Relaxed structures from a DFT study of the asymmetric 45.0° tilt grain boundary about [110], (-2 2 7)/(-5 5 3) in CsCl-type RuAl

They can include metastable forms and reference structures, such as a clean host or a free molecule. Learned potentials proposed many of the starting structures, and made any amorphous part.

A form of the boundary (250 Al and 250 Ru atoms), relaxed in r2SCAN:
500
Lattice="8.4373 0 -0.0013 2.1093 16.0635 -0.0011 -2.1567 0.4844 49.5346" pbc="T T T"
Ru 2.108 -0.001 -0.004
Ru 6.329 0.001 0.003
Al 2.109 11.549 0.212
Al 6.327 11.551 0.204
Ru 4.22 7.046 0.384
Ru 8.436 7.045 0.389
Al 2.111 2.532 0.582
Al 6.326 2.534 0.58
Ru 2.109 14.086 0.794
Ru 6.328 14.085 0.801
Al 4.217 9.581 0.992
Al 8.439 9.587 0.981
Ru 2.108 5.069 1.17
Ru 6.332 5.072 1.168
Al 4.217 0.565 1.365
Al 8.438 0.558 1.376
Ru 4.221 12.118 1.586
Ru 8.435 12.12 1.582
Al 2.113 7.61 1.764
Al 6.325 7.609 1.768
Ru 8.437 3.1 1.948
Ru 4.219 3.098 1.953
Al 4.213 14.646 2.172
Al 8.442 14.645 2.175
Ru 2.11 10.144 2.376
Ru 6.329 10.146 2.37
Al 4.223 5.641 2.539
Al 8.437 5.638 2.553
Ru 2.111 1.115 2.748
Ru 6.324 1.116 2.747
Al 2.108 12.678 2.968
Al 6.329 12.673 2.979
Ru 8.44 8.185 3.132
Ru 4.218 8.174 3.154
Al 2.104 3.664 3.325
Al 6.332 3.668 3.325
Ru 6.327 15.216 3.538
Ru 2.109 15.209 3.555
Al 4.224 10.711 3.756
Al 8.434 10.718 3.752
Ru 2.119 6.205 3.922
Ru 6.325 6.207 3.927
Al 4.216 1.688 4.123
Al 8.436 1.686 4.112
Ru 4.214 13.237 4.353
Ru 8.441 13.236 4.358
Al 2.111 8.737 4.547
Al 6.33 8.745 4.535
Ru 4.216 4.228 4.693
Ru 8.437 4.224 4.714
Al 4.22 15.762 4.932
Al 8.432 15.759 4.934
Ru 2.111 11.277 5.148
Ru 6.33 11.277 5.164
Al 4.221 6.757 5.318
Al 8.45 6.801 5.258
Ru 2.099 2.259 5.476
Ru 6.332 2.256 5.474
Al 6.326 13.818 5.712
Al 2.108 13.793 5.756
Ru 4.226 9.317 5.92
Ru 8.436 9.324 5.908
Al 2.132 4.78 6.081
Al 6.301 4.775 6.084
Ru -0.004 0.274 6.277
Ru 4.215 0.277 6.284
Al 4.201 11.834 6.549
Al 8.456 11.831 6.559
Ru 2.116 7.32 6.707
Ru 6.345 7.316 6.673
Al 4.216 2.824 6.843
Al 8.431 2.798 6.888
Ru 4.22 14.349 7.129
Ru 8.432 14.342 7.135
Al 6.333 9.839 7.341
Al 2.111 9.865 7.3
Ru 8.438 5.392 7.359
Ru 4.213 5.331 7.5
Al 2.067 0.868 7.584
Al 6.359 0.869 7.585
Ru 6.321 12.416 7.894
Al 4.277 7.865 7.997
Al 8.422 7.906 8.009
Ru 2.118 12.388 7.992
Ru 2.13 3.348 8.263
Ru 6.294 3.35 8.265
Al 2.107 14.888 8.485
Al 6.324 14.861 8.501
Ru 8.459 10.381 8.725
Ru 4.211 10.344 8.751
Ru 4.209 1.302 8.948
Al 2.096 5.795 8.875
Al 6.327 5.818 8.85
Ru -0.008 1.367 9.149
Al 8.425 4.094 9.348
Al 4.204 12.959 9.43
Ru 2.213 8.269 9.454
Al 8.448 12.95 9.455
Ru 6.275 8.284 9.563
Al 4.208 3.853 9.706
Ru 4.209 15.573 9.701
Ru 8.439 15.565 9.701
Al 6.341 11.148 9.911
Ru 8.428 6.489 10.136
Al 2.094 10.943 10.076
Ru 4.213 6.428 10.164
Al 2.289 1.892 10.323
Al 6.122 1.888 10.321
Al 8.729 8.835 10.718
Ru 2.109 13.67 10.903
Ru 6.314 13.677 10.907
Ru 4.017 8.81 10.969
Ru 2.018 4.332 11.199
Ru 6.37 4.333 11.194
Al -0.022 2.713 11.3
Ru 4.257 11.175 11.509
Ru 8.344 11.081 11.605
Al 6.39 9.4 11.695
Ru 4.199 0.588 11.822
Ru -0.018 0.43 12.009
Ru 2.142 7.118 11.993
Al 4.241 15.128 11.954
Al 8.378 15.134 11.957
Al 4.168 5.389 12.25
Al 8.41 5.473 12.263
Ru 6.216 7.012 12.329
Al 2.083 11.905 12.67
Al 6.308 11.936 12.733
Al 6.306 1.993 12.949
Al 2.081 1.986 12.951
Ru 4.201 13.133 13.211
Ru 8.416 13.147 13.218
Ru 4.189 3.266 13.321
Al 8.385 8.255 13.319
Al 4.208 8.247 13.388
Ru -0.024 3.36 13.519
Ru 2.088 9.607 13.562
Al 2.087 14.522 13.7
Al 6.308 14.565 13.673
Al 2.108 4.73 13.965
Al 6.269 4.735 13.961
Ru 6.307 9.711 13.972
Ru 4.197 15.911 14.254
Ru 8.413 15.92 14.256
Al 4.149 10.997 14.523
Al 8.464 10.99 14.488
Ru 4.184 6.092 14.58
Ru 8.41 6.11 14.594
Al -0.023 1.169 14.797
Al 4.194 1.191 14.79
Al 2.083 7.49 15.14
Ru 2.089 12.371 15.103
Ru 6.304 12.382 15.14
Al 6.299 7.447 15.154
Ru 2.084 2.565 15.404
Ru 6.302 2.571 15.403
Al 4.196 13.746 15.687
Al 8.415 13.748 15.678
Ru 4.191 8.823 15.783
Ru 8.423 8.825 15.769
Al 4.191 3.907 15.913
Al -0.024 3.935 16.019
Ru 2.085 15.104 16.21
Ru 6.305 15.112 16.207
Al 2.085 10.157 16.324
Ru 2.089 5.308 16.51
Ru 6.296 5.296 16.527
Al 6.307 10.197 16.472
Al 2.086 0.394 16.791
Al 6.303 0.397 16.79
Ru 4.179 11.545 17.028
Ru 8.431 11.545 17.016
Al 4.191 6.644 17.146
Al 8.415 6.65 17.149
Ru -0.024 1.753 17.359
Ru 4.193 1.765 17.355
Al 2.086 12.935 17.601
Al 6.305 12.924 17.616
Ru 2.086 8.014 17.725
Ru 6.305 7.998 17.733
Al 2.079 3.13 17.924
Al 6.308 3.125 17.928
Ru 4.196 14.283 18.184
Ru 8.412 14.284 18.182
Al 8.408 9.35 18.324
Al 4.202 9.352 18.336
Ru -0.026 4.478 18.53
Ru 4.193 4.466 18.495
Al 2.085 15.642 18.731
Al 6.304 15.643 18.731
Ru 2.083 10.721 18.914
Ru 6.305 10.731 18.963
Al 2.088 5.829 19.073
Al 6.297 5.827 19.081
Ru 2.086 0.942 19.315
Ru 6.301 0.94 19.316
Al 4.19 12.095 19.536
Al 8.417 12.095 19.53
Ru 4.19 7.18 19.692
Ru 8.413 7.181 19.695
Al -0.026 2.295 19.885
Al 4.194 2.3 19.887
Ru 2.084 13.457 20.114
Ru 6.303 13.458 20.12
Al 2.084 8.544 20.27
Al 6.302 8.536 20.271
Ru 2.082 3.654 20.464
Ru 6.303 3.653 20.469
Al 4.193 14.821 20.693
Al 8.412 14.82 20.693
Ru 4.193 9.904 20.869
Ru 8.412 9.903 20.865
Al 4.192 5.005 21.043
Al -0.026 5.01 21.062
Ru 2.084 16.179 21.259
Ru 6.302 16.18 21.26
Al 2.083 11.266 21.452
Al 6.303 11.272 21.477
Ru 2.084 6.368 21.632
Ru 6.3 6.366 21.636
Al 2.083 1.476 21.843
Al 6.302 1.474 21.844
Ru 4.19 12.632 22.052
Ru 8.414 12.631 22.051
Al 4.192 7.727 22.23
Al 8.411 7.726 22.23
Ru -0.027 2.832 22.419
Ru 4.193 2.834 22.418
Al 2.082 13.997 22.635
Al 6.303 13.995 22.638
Ru 2.083 9.09 22.81
Ru 6.301 9.087 22.812
Al 2.081 4.192 23.001
Al 6.302 4.191 23.007
Ru 4.192 15.355 23.211
Ru 8.41 15.356 23.212
Al 4.193 10.448 23.407
Al 8.409 10.447 23.402
Ru -0.027 5.554 23.592
Ru 4.192 5.552 23.585
Al -0.027 0.652 23.789
Al 4.191 0.652 23.791
Ru 2.082 11.808 23.989
Ru 6.302 11.811 23.999
Al 2.083 6.914 24.175
Al 6.3 6.913 24.176
Ru 2.082 2.013 24.369
Ru 6.301 2.012 24.371
Al 4.19 13.174 24.58
Al 8.411 13.175 24.579
Ru 4.191 8.273 24.765
Ru 8.41 8.273 24.765
Al -0.021 3.373 24.953
Al 4.2 3.374 24.952
Ru 2.089 14.536 25.162
Ru 6.308 14.535 25.163
Al 2.09 9.635 25.356
Al 6.307 9.633 25.357
Ru 2.088 4.737 25.534
Ru 6.308 4.74 25.543
Al 4.199 15.896 25.741
Al 8.416 15.896 25.743
Ru 4.198 10.996 25.947
Ru 8.417 10.994 25.94
Al -0.019 6.101 26.13
Al 4.197 6.1 26.125
Ru -0.02 1.192 26.32
Ru 4.198 1.193 26.321
Al 2.087 12.357 26.525
Al 6.309 12.356 26.531
Ru 2.089 7.461 26.72
Ru 6.307 7.458 26.722
Al 2.087 2.553 26.894
Al 6.307 2.551 26.897
Ru 4.197 13.714 27.114
Ru 8.417 13.716 27.113
Al -0.021 8.822 27.302
Al 4.198 8.821 27.303
Ru -0.024 3.917 27.481
Ru 4.2 3.916 27.48
Al 2.088 15.074 27.688
Al 6.307 15.072 27.689
Ru 2.09 10.182 27.896
Ru 6.306 10.18 27.9
Al 2.087 5.276 28.056
Al 6.307 5.281 28.08
Ru 2.088 0.368 28.272
Ru 6.306 0.369 28.273
Al 4.198 11.543 28.489
Al 8.416 11.538 28.471
Ru -0.022 6.645 28.667
Ru 4.197 6.644 28.663
Al -0.022 1.728 28.839
Al 4.197 1.727 28.839
Ru 2.087 12.895 29.064
Ru 6.308 12.894 29.069
Al 2.088 8.012 29.261
Al 6.306 8.004 29.262
Ru 2.087 3.09 29.413
Ru 6.306 3.091 29.418
Al 4.196 14.248 29.646
Al 8.416 14.253 29.648
Ru -0.023 9.367 29.837
Ru 4.2 9.368 29.84
Al -0.027 4.453 30.002
Al 4.2 4.453 29.997
Ru 2.089 15.608 30.217
Ru 6.304 15.606 30.217
Al 2.092 10.721 30.451
Al 6.302 10.719 30.459
Ru 2.085 5.817 30.569
Ru 6.307 5.827 30.618
Al 2.086 0.904 30.801
Al 6.305 0.906 30.801
Ru 4.197 12.082 31.037
Ru 8.416 12.07 31.003
Al -0.018 7.198 31.208
Al 4.188 7.196 31.196
Ru 4.194 2.265 31.348
Ru -0.022 2.264 31.35
Al 2.082 13.423 31.604
Al 6.311 13.418 31.609
Ru 2.085 8.55 31.799
Ru 6.304 8.534 31.807
Al 2.085 3.624 31.916
Al 6.304 3.613 31.931
Ru 4.197 14.783 32.177
Ru 8.414 14.795 32.173
Al -0.025 9.898 32.383
Al 4.199 9.904 32.386
Ru -0.041 5.003 32.516
Ru 4.211 5.003 32.504
Al 2.087 16.151 32.742
Al 6.304 16.154 32.742
Ru 6.301 11.24 33.022
Ru 2.094 11.252 33.006
Al 2.083 6.351 33.06
Al 6.305 6.391 33.208
Ru 2.085 1.436 33.325
Ru 6.305 1.443 33.322
Al 8.414 12.613 33.513
Al 4.198 12.641 33.619
Ru 4.199 7.725 33.749
Al 4.194 2.802 33.845
Ru -0.033 7.723 33.764
Al -0.025 2.8 33.855
Ru 2.088 13.977 34.129
Ru 6.306 13.983 34.128
Ru 2.086 4.166 34.392
Ru 6.301 4.177 34.429
Al 2.091 9.101 34.378
Al 6.307 9.058 34.393
Al 4.196 15.357 34.742
Al 8.413 15.379 34.735
Ru -0.02 10.438 34.938
Al -0.074 5.558 35.045
Al 4.241 5.551 35.009
Ru 4.206 10.456 34.952
Ru -0.023 0.628 35.276
Ru 4.193 0.637 35.278
Ru 2.083 6.837 35.56
Al 2.121 11.813 35.571
Al 6.282 11.818 35.567
Al 6.303 2.026 35.833
Al 2.082 1.983 35.859
Ru 6.302 6.94 35.97
Ru 8.414 13.188 36.013
Al 4.182 8.301 36.144
Al 0.005 8.293 36.213
Ru 4.201 13.282 36.212
Ru -0.026 3.401 36.314
Ru 4.188 3.415 36.321
Al 2.084 14.555 36.584
Al 6.309 14.562 36.581
Al 2.082 4.612 36.799
Al 6.306 4.643 36.862
Ru 2.174 9.536 37.203
Al -0.02 11.074 37.269
Al 4.222 11.159 37.282
Ru 6.248 9.43 37.539
Ru 8.408 16.118 37.524
Al 0.012 1.414 37.575
Al 4.149 1.42 37.578
Ru 4.191 15.96 37.71
Al 2 7.148 37.837
Ru 0.046 5.467 37.928
Ru 4.133 5.373 38.023
Al 8.412 13.835 38.233
Ru 2.02 12.215 38.338
Ru 6.372 12.216 38.333
Ru 2.076 2.871 38.626
Ru 6.281 2.878 38.63
Ru 4.372 7.738 38.563
Al -0.339 7.713 38.814
Al 2.268 14.659 39.211
Al 6.101 14.655 39.209
Ru -0.038 10.059 39.396
Ru 4.177 10.12 39.368
Al 6.296 5.605 39.456
Al 2.049 5.4 39.621
Ru -0.049 0.983 39.831
Ru 4.181 0.975 39.831
Al 4.182 12.695 39.826
Ru 2.115 8.264 39.969
Al -0.058 3.598 40.077
Al 4.186 3.589 40.102
Ru 6.177 8.279 40.078
Al -0.035 12.454 40.185
Ru 8.398 15.18 40.383
Ru 4.181 15.246 40.584
Al 2.062 10.73 40.682
Al 6.293 10.753 40.657
Ru -0.069 6.167 40.808
Ru 4.179 6.204 40.781
Al 2.066 1.687 41.031
Al 6.283 1.66 41.047
Ru 2.096 13.198 41.267
Ru 6.26 13.2 41.269
Ru 6.272 4.16 41.541
Al -0.033 8.642 41.523
Al 4.113 8.683 41.535
Ru 2.069 4.132 41.638
Al 2.031 15.679 41.947
Al 6.323 15.68 41.948
Ru 4.176 11.217 42.032
Al 2.057 6.709 42.191
Al 6.279 6.683 42.232
Ru -0.048 11.156 42.173
Ru -0.042 2.205 42.397
Ru 4.17 2.199 42.403
Al -0.041 13.75 42.644
Al 4.174 13.724 42.69
Ru 6.274 9.228 42.825
Ru 2.045 9.232 42.859
Al -0.066 4.717 42.973
Al 4.189 4.714 42.983
Ru 4.175 16.271 43.248
Ru 8.394 16.274 43.255
Al 2.089 11.773 43.449
Al 6.258 11.768 43.451
Ru -0.046 7.224 43.624
Ru 4.164 7.231 43.612
Al 2.064 2.73 43.821
Al 6.282 2.755 43.776
Ru 2.058 14.292 44.059
Ru 6.291 14.289 44.057
Al 4.169 9.791 44.214
Al -0.061 9.747 44.274
Ru 2.06 5.271 44.368
Ru 6.279 5.271 44.384
Al -0.042 0.789 44.599
Al 4.17 0.786 44.6
Ru -0.047 12.324 44.818
Ru 4.174 12.32 44.839
Al 2.06 7.803 44.998
Al 6.279 7.811 44.985
Ru -0.051 3.312 45.175
Ru 4.176 3.311 45.179
Al -0.046 14.862 45.42
Al 4.174 14.86 45.409
Ru 2.064 10.341 45.605
Ru 6.271 10.343 45.61
Al -0.044 5.83 45.781
Al 4.166 5.836 45.776
Ru 2.063 1.332 45.994
Ru 6.281 1.339 45.977
Al 2.057 12.88 46.207
Al 6.286 12.884 46.207
Ru -0.05 8.363 46.401
Ru 4.172 8.374 46.378
Al 2.061 3.875 46.553
Al 6.282 3.87 46.564
Ru 2.066 15.432 46.785
Ru 6.279 15.433 46.785
Al -0.047 10.91 46.979
Al 4.167 10.907 46.993
Ru 2.061 6.402 47.162
Ru 6.28 6.404 47.156
Al -0.052 1.903 47.357
Al 4.177 1.902 47.36
Ru -0.047 13.448 47.585
Ru 4.171 13.45 47.579
Al 2.065 8.939 47.764
Al 6.277 8.938 47.768
Ru 4.169 4.43 47.946
Ru -0.045 4.428 47.95
Al -0.048 15.99 48.156
Al 4.173 15.983 48.167
Ru 2.058 11.476 48.364
Ru 6.282 11.479 48.362
Al 4.173 6.967 48.54
Al -0.049 6.961 48.552
Ru 2.062 2.463 48.731
Ru 6.281 2.462 48.738
Al 6.279 14.016 48.95
Al 2.064 14.014 48.952
Ru -0.046 9.503 49.143
Ru 4.17 9.502 49.148
Al 2.063 4.997 49.329
Al 6.281 4.999 49.32
